Relaxed surfaces of LiNRu7 (Cmc21)

Miller indices refer to the conventional cell with roughly a = 35.5 Å, b = 5.4 Å, c = 4.7 Å. A slab's termination, or an adsorbate's site, needn't be the most stable one. Unless it was free, the lattice is the bulk crystal's, which may come from another functional.

A (100) slab (4 Li, 4 N and 28 Ru atoms), relaxed in r2SCAN with the first 16 atoms held:
36
Lattice="4.7051 0 0 0 5.4059 0 0 0 30.96" pbc="T T F"
Ru 4.691 2.014 11.825
Ru 2.338 3.392 11.825
Ru 2.335 0.672 11.873
Ru 4.687 4.734 11.873
Ru 0.776 0.68 13.976
Ru 3.124 2.027 13.974
Ru 0.771 3.379 13.974
Ru 3.128 4.726 13.976
Ru 2.342 0.681 16.103
Ru 4.687 2.027 16.103
Ru 2.335 3.379 16.103
Ru 4.695 4.725 16.103
Ru 0.776 0.68 18.23
Ru 3.124 2.027 18.231
Ru 0.771 3.379 18.231
Ru 3.128 4.726 18.23
Li 3.938 0.66 7.39
Li 1.614 2.062 7.438
Li 3.966 3.344 7.438
Li 1.585 4.746 7.39
N 2.382 0.728 8.441
N 0.029 4.678 8.441
Ru 0.803 0.693 9.672
Ru 3.114 2.055 9.726
Ru 0.761 3.351 9.726
Ru 3.155 4.713 9.672
Ru 2.333 0.683 20.357
Ru 4.683 2.014 20.394
Ru 2.33 3.392 20.394
Ru 4.686 4.723 20.357
Ru 0.784 0.677 22.527
Ru 3.115 2.07 22.48
Ru 0.762 3.336 22.48
Ru 3.137 4.729 22.527
N 2.369 0.793 23.611
N 0.017 4.613 23.611
